Relaxed structures from a DFT study of these cases:
- the reaction [C2H3O2]* + Ru(chd)(CO)3 → [C2H3O2]Ru(chd)(CO)2* + CO (Ru(chd)(CO)3 = tricarbonyl(1,3-cyclohexadiene)ruthenium) at a full inhibitor layer of acetic acid (bound by AcOH + OH* → C2H3O2* + H2O; 3.4 per nm²), less one molecule per cell, on amorphous SiO2 with 4.1 OH per nm²
- the reaction O-H* + Ru(chd)(CO)3 → O-Ru(CO)3(chd·H)* (Ru(chd)(CO)3 = tricarbonyl(1,3-cyclohexadiene)ruthenium) at a full inhibitor layer of acetic acid (bound by AcOH + OH* → C2H3O2* + H2O; 3.4 per nm²), less one molecule per cell, on amorphous SiO2 with 4.1 OH per nm²
- tricarbonyl(1,3-cyclohexadiene)ruthenium adsorbed on a full inhibitor layer of acetic acid (bound by AcOH + OH* → C2H3O2* + H2O; 3.4 per nm²), less one molecule per cell, on amorphous SiO2 with 4.1 OH per nm²
- the reaction Ru(chd)(CO)3 → Ru(chd)(CO)2* + CO (Ru(chd)(CO)3 = tricarbonyl(1,3-cyclohexadiene)ruthenium) at a full inhibitor layer of acetic acid (bound by AcOH + OH* → C2H3O2* + H2O; 3.4 per nm²), less one molecule per cell, on amorphous SiO2 with 4.1 OH per nm²
- the reaction O-H* + Ru(chd)(CO)3 → O-Ru(CO)3(chd·H)* (Ru(chd)(CO)3 = tricarbonyl(1,3-cyclohexadiene)ruthenium) at a full inhibitor layer of acetic acid (bound by AcOH + OH* → C2H3O2* + H2O; 3.4 per nm²) on amorphous SiO2 with 4.1 OH per nm²
- the reaction Ru(chd)(CO)3 → Ru(chd)(CO)2* + CO (Ru(chd)(CO)3 = tricarbonyl(1,3-cyclohexadiene)ruthenium) at a full inhibitor layer of acetic acid (bound by AcOH + OH* → C2H3O2* + H2O; 3.4 per nm²) on amorphous SiO2 with 4.1 OH per nm²
- tricarbonyl(1,3-cyclohexadiene)ruthenium adsorbed on a full inhibitor layer of acetic acid (bound by AcOH + OH* → C2H3O2* + H2O; 3.4 per nm²) on amorphous SiO2 with 4.1 OH per nm²
- the reaction [C2H3O2]* + Ru(chd)(CO)3 → [C2H3O2]Ru(chd)(CO)2* + CO (Ru(chd)(CO)3 = tricarbonyl(1,3-cyclohexadiene)ruthenium) at a full inhibitor layer of acetic acid (bound by AcOH + OH* → C2H3O2* + H2O; 3.4 per nm²) on amorphous SiO2 with 4.1 OH per nm²

They can include metastable forms and reference structures, such as a clean host or a free molecule. Learned potentials proposed many of the starting structures, and made any amorphous part.

A slab (C8H20O64Si29), relaxed in r2SCAN+rVV10 with the first 34 atoms held:
121
Lattice="12.0481 0 0 -0.1842 12.0409 0 0 0 27.5" pbc="T T F"
H 6.495 8.504 6
H 1.397 2.37 6.221
H 5.891 4.253 6.189
H 11.44 11.547 6.235
O 0.269 11.591 6.618
O 0.771 2.226 6.933
O 8.161 3.645 7.092
H 10.633 4.226 7.212
Si 6.606 3.958 7.436
Si 6.571 8.685 7.449
Si 0.771 0.764 7.654
O 7.192 10.182 7.743
H 2.94 4.14 7.884
Si 9.444 3.98 8.027
O 5.941 2.668 8.148
O 7.549 7.546 8.092
O 5.076 8.57 8.086
O 2.237 0.405 8.21
O 6.488 5.182 8.481
O 9.145 0.083 8.704
O 11.695 0.874 8.784
O 9.067 5.368 8.81
O 3.884 10.753 8.875
O 9.703 2.679 8.951
Si 7.654 6.183 8.968
Si 7.948 10.878 9
Si 3.326 0.06 9.347
Si 10.2 1.178 9.301
Si 4.285 9.267 9.312
O 8.806 9.659 9.647
O 2.968 8.441 9.835
O 6.863 11.426 10.101
O 5.329 9.28 10.562
O 2.308 11.819 10.685
Si 3.005 4.298 9.327
O 3.016 5.892 9.47
O 4.473 1.162 9.662
Si 5.353 2.519 9.656
O 4.372 3.745 9.99
O 1.793 3.578 10.128
O 7.323 6.443 10.523
Si 2.846 7.023 10.58
O 6.538 2.649 10.765
O 10.343 1.1 10.904
Si 9.193 9.478 11.22
O 1.41 6.774 11.29
O 10.672 10.015 11.502
O 11.743 3.282 11.569
O 4.126 7.046 11.594
Si 1.314 3.313 11.657
O 9.012 7.965 11.743
Si 7.106 11.493 11.713
O 9.051 3.179 11.754
Si 10.464 2.366 11.924
Si 4.972 8.408 11.924
Si 7.606 2.468 11.96
Si 7.671 7.077 11.96
Si 1.999 0.289 12.131
O 7.917 0.888 12.053
O 8.174 10.366 12.102
O 1.966 1.92 12.208
O 0.314 11.814 12.345
O 6.416 7.963 12.489
O 1.766 4.567 12.606
Si 1.231 6.102 12.769
Si 11.416 10.607 12.807
O 5.882 11.309 12.765
O 4.015 9.273 12.895
O 7.959 5.936 13.058
O 2.736 11.613 13.255
O 10.742 1.806 13.403
O 7.056 2.861 13.445
O 11.766 6.064 13.376
O 0.228 9.357 13.357
O 1.969 7.234 13.686
O 10.379 11.246 13.896
Si 3.356 10.29 13.97
H 5.59 4.84 14.115
H 5.294 6.569 14.267
Si 1.156 8.48 14.355
Si 5.883 11.405 14.404
Si 10.26 0.702 14.478
O 9.278 4.203 14.491
Si 8.577 5.662 14.518
O 8.702 1.061 14.756
Si 7.361 1.945 14.758
C 5.254 5.619 14.801
O 6.14 0.899 14.872
Si 11.31 6.485 14.886
O 9.725 6.769 14.88
O 2.272 9.511 14.896
O 4.511 10.803 14.964
H 4.235 5.43 15.129
O 7.172 10.654 15.09
H 9.621 3.87 15.337
O 6.444 8.536 15.273
O 0.103 7.786 15.393
O 1.646 5.014 15.477
C 7.251 9.378 15.561
O 7.499 5.759 15.731
O 11.055 0.834 15.88
H 9.347 9.381 15.872
O 11.528 5.251 15.983
C 6.152 5.723 15.986
O 7.246 2.84 16.141
C 0.699 4.677 16.145
C 8.438 9.204 16.449
H 10.657 1.483 16.475
H 0.642 2.639 16.649
H 8.448 8.201 16.864
O 9.337 2.952 16.957
C 8.134 3.033 17.132
O 5.79 5.77 17.129
C 0.719 3.596 17.173
H 8.41 9.954 17.241
H 1.678 3.612 17.687
H 11.937 3.681 17.868
H 7.018 4.371 18.297
C 7.491 3.391 18.42
H 6.692 2.685 18.649
H 8.232 3.421 19.213

A slab (C17H28O67RuSi29), relaxed in r2SCAN+rVV10 with the first 34 atoms held:
142
Lattice="12.0481 0 0 -0.1842 12.0409 0 0 0 30" pbc="T T F"
H 6.495 8.504 6
H 1.397 2.37 6.221
H 5.891 4.253 6.189
H 11.44 11.547 6.235
O 0.269 11.591 6.618
O 0.771 2.226 6.933
O 8.161 3.645 7.092
H 10.633 4.226 7.212
Si 6.606 3.958 7.436
Si 6.571 8.685 7.449
Si 0.771 0.764 7.654
O 7.192 10.182 7.744
H 2.94 4.14 7.884
Si 9.444 3.98 8.027
O 5.941 2.668 8.148
O 7.549 7.546 8.092
O 5.076 8.57 8.086
O 2.237 0.405 8.21
O 6.488 5.182 8.481
O 9.145 0.083 8.704
O 11.695 0.874 8.784
O 9.067 5.368 8.81
O 3.884 10.753 8.875
O 9.703 2.679 8.951
Si 7.654 6.183 8.968
Si 7.948 10.878 9.001
Si 3.326 0.06 9.346
Si 10.2 1.178 9.301
Si 4.285 9.267 9.312
O 8.806 9.659 9.647
O 2.968 8.441 9.835
O 6.863 11.426 10.101
O 5.329 9.28 10.562
O 2.308 11.819 10.685
Si 3.003 4.299 9.329
O 3.013 5.893 9.482
O 4.473 1.162 9.664
Si 5.353 2.521 9.656
O 4.371 3.746 9.989
O 1.793 3.574 10.129
O 7.316 6.45 10.521
Si 2.844 7.027 10.59
O 6.54 2.658 10.761
O 10.336 1.093 10.904
Si 9.194 9.479 11.221
O 1.409 6.781 11.304
O 10.677 10.005 11.504
O 11.744 3.27 11.565
O 4.124 7.057 11.604
O 9.056 3.176 11.747
Si 1.313 3.312 11.659
O 9.008 7.966 11.742
Si 7.105 11.494 11.709
Si 10.464 2.358 11.925
Si 4.978 8.414 11.929
Si 7.606 2.478 11.959
Si 7.67 7.076 11.96
Si 1.99 0.291 12.126
O 7.894 0.893 12.063
O 8.182 10.377 12.1
O 1.972 1.921 12.212
O 0.304 11.823 12.331
O 6.42 7.968 12.5
O 1.758 4.567 12.607
O 5.866 11.284 12.74
Si 1.222 6.1 12.781
Si 11.419 10.608 12.806
O 4.03 9.283 12.912
O 7.956 5.925 13.044
O 2.717 11.611 13.26
O 10.742 1.8 13.404
O 7.07 2.893 13.442
O 11.754 6.071 13.379
O 0.257 9.373 13.351
O 1.965 7.223 13.704
O 10.386 11.244 13.898
H 5.588 4.883 14.031
Si 3.341 10.29 13.971
H 5.213 6.582 14.312
Si 1.154 8.476 14.362
Si 5.895 11.41 14.373
Si 10.258 0.699 14.483
O 9.263 4.208 14.512
Si 8.56 5.665 14.516
O 8.697 1.056 14.745
Si 7.369 1.957 14.745
O 6.14 0.915 14.784
C 5.221 5.593 14.773
Si 11.286 6.499 14.887
O 9.7 6.784 14.863
O 2.283 9.496 14.905
O 7.157 10.622 15.046
O 4.495 10.854 14.963
H 4.213 5.336 15.092
H 3.121 1.589 15.379
H 9.588 3.874 15.367
O 0.08 7.804 15.385
O 6.293 8.569 15.36
O 1.595 4.964 15.482
C 7.161 9.366 15.596
O 7.461 5.784 15.709
O 11.046 0.83 15.886
H 9.255 9.346 15.91
O 11.49 5.286 15.999
C 6.12 5.654 15.961
O 7.231 2.818 16.144
H 1.412 11.788 16.052
C 0.647 4.681 16.174
C 3.018 1.305 16.423
H 10.631 1.455 16.496
C 8.342 9.172 16.482
C 2.165 0.244 16.831
H 0.592 2.67 16.754
H 8.337 8.168 16.894
O 9.324 2.931 16.952
H 4.626 2.599 17.146
C 8.122 2.983 17.144
O 5.758 5.606 17.104
C 0.637 3.647 17.244
Ru 4.134 11.744 17.228
H 8.312 9.92 17.276
C 3.906 1.826 17.388
C 5.927 11.827 17.725
H 1.578 3.691 17.789
H 11.83 3.754 17.906
C 3.715 10.081 18.023
H 0.562 0.833 18.131
O 7.023 11.973 18.077
C 1.503 0.273 18.195
C 7.484 3.288 18.446
H 7.013 4.272 18.362
H 1.042 11.296 18.476
O 3.383 9.157 18.624
C 3.807 1.148 18.673
H 6.691 2.57 18.65
H 8.227 3.284 19.237
C 2.43 0.895 19.251
C 3.674 4.677 19.261
H 4.561 1.408 19.413
H 2.018 1.842 19.624
O 4.629 4.62 19.855
H 2.521 0.237 20.119

A slab (C16H28O66RuSi29), relaxed in r2SCAN+rVV10 with the first 34 atoms held:
140
Lattice="12.0481 0 0 -0.1842 12.0409 0 0 0 30" pbc="T T F"
H 6.495 8.504 6
H 1.397 2.37 6.221
H 5.891 4.253 6.189
H 11.44 11.547 6.235
O 0.269 11.591 6.618
O 0.771 2.226 6.933
O 8.161 3.645 7.092
H 10.633 4.226 7.212
Si 6.606 3.958 7.436
Si 6.571 8.685 7.449
Si 0.771 0.764 7.654
O 7.192 10.182 7.744
H 2.94 4.14 7.884
Si 9.444 3.98 8.027
O 5.941 2.668 8.148
O 7.549 7.546 8.092
O 5.076 8.57 8.086
O 2.237 0.405 8.21
O 6.488 5.182 8.481
O 9.145 0.083 8.704
O 11.695 0.874 8.784
O 9.067 5.368 8.81
O 3.884 10.753 8.875
O 9.703 2.679 8.951
Si 7.654 6.183 8.968
Si 7.948 10.878 9.001
Si 3.326 0.06 9.346
Si 10.2 1.178 9.301
Si 4.285 9.267 9.312
O 8.806 9.659 9.647
O 2.968 8.441 9.835
O 6.863 11.426 10.101
O 5.329 9.28 10.562
O 2.308 11.819 10.685
Si 3.004 4.299 9.329
O 3.013 5.893 9.48
O 4.473 1.162 9.663
Si 5.353 2.521 9.656
O 4.371 3.746 9.989
O 1.793 3.575 10.129
O 7.317 6.449 10.521
Si 2.844 7.027 10.589
O 6.54 2.657 10.762
O 10.335 1.094 10.904
Si 9.193 9.479 11.221
O 1.409 6.779 11.301
O 10.675 10.007 11.508
O 11.743 3.272 11.563
O 4.124 7.056 11.603
O 9.054 3.177 11.748
Si 1.312 3.312 11.658
O 9.009 7.966 11.743
Si 7.104 11.495 11.709
Si 10.463 2.36 11.924
Si 4.978 8.413 11.929
Si 7.605 2.478 11.96
Si 7.671 7.075 11.96
Si 1.989 0.291 12.126
O 7.895 0.894 12.063
O 8.18 10.377 12.1
O 1.971 1.921 12.211
O 0.303 11.822 12.332
O 6.42 7.967 12.5
O 1.758 4.566 12.607
O 5.865 11.287 12.74
Si 1.222 6.099 12.779
Si 11.417 10.61 12.809
O 4.03 9.282 12.91
O 7.959 5.924 13.045
O 2.716 11.609 13.259
O 10.742 1.803 13.403
O 7.068 2.892 13.443
O 11.754 6.067 13.379
O 0.253 9.373 13.355
O 1.964 7.223 13.701
O 10.387 11.248 13.903
H 5.589 4.895 14.023
Si 3.34 10.288 13.969
H 5.211 6.59 14.318
Si 1.153 8.475 14.362
Si 5.894 11.412 14.373
Si 10.257 0.705 14.484
O 9.264 4.205 14.513
Si 8.559 5.662 14.518
O 8.696 1.061 14.747
Si 7.366 1.958 14.747
O 6.137 0.916 14.79
C 5.22 5.598 14.77
Si 11.287 6.494 14.887
O 9.702 6.778 14.867
O 2.283 9.494 14.904
O 7.158 10.626 15.046
O 4.494 10.853 14.96
H 4.213 5.336 15.086
H 3.113 1.612 15.407
H 9.579 3.868 15.371
O 0.082 7.799 15.386
O 6.303 8.57 15.355
O 1.606 4.971 15.49
C 7.168 9.368 15.591
O 7.46 5.78 15.709
O 11.045 0.844 15.887
H 9.264 9.347 15.895
O 11.498 5.283 16.003
C 6.117 5.649 15.961
H 1.401 11.793 16.023
O 7.226 2.818 16.148
C 0.662 4.699 16.192
C 3.002 1.302 16.443
H 10.622 1.466 16.496
C 8.353 9.175 16.472
C 2.146 0.231 16.819
H 0.577 2.707 16.838
H 8.35 8.171 16.884
O 9.316 2.946 16.958
C 8.114 2.987 17.149
O 5.755 5.595 17.102
H 4.595 2.586 17.217
Ru 4.109 11.724 17.225
C 0.667 3.698 17.294
H 8.327 9.923 17.265
C 3.878 1.803 17.429
C 5.9 11.79 17.735
H 1.628 3.728 17.803
H 11.888 3.847 17.982
C 3.66 10.05 17.98
H 0.532 0.795 18.117
O 6.996 11.924 18.092
C 1.469 0.229 18.176
H 6.947 4.231 18.363
H 0.998 11.247 18.427
C 7.47 3.273 18.452
O 3.298 9.12 18.554
C 3.769 1.092 18.696
H 6.719 2.513 18.666
H 8.218 3.312 19.238
C 2.389 0.817 19.257
H 4.516 1.336 19.447
H 1.972 1.748 19.663
H 2.48 0.129 20.1
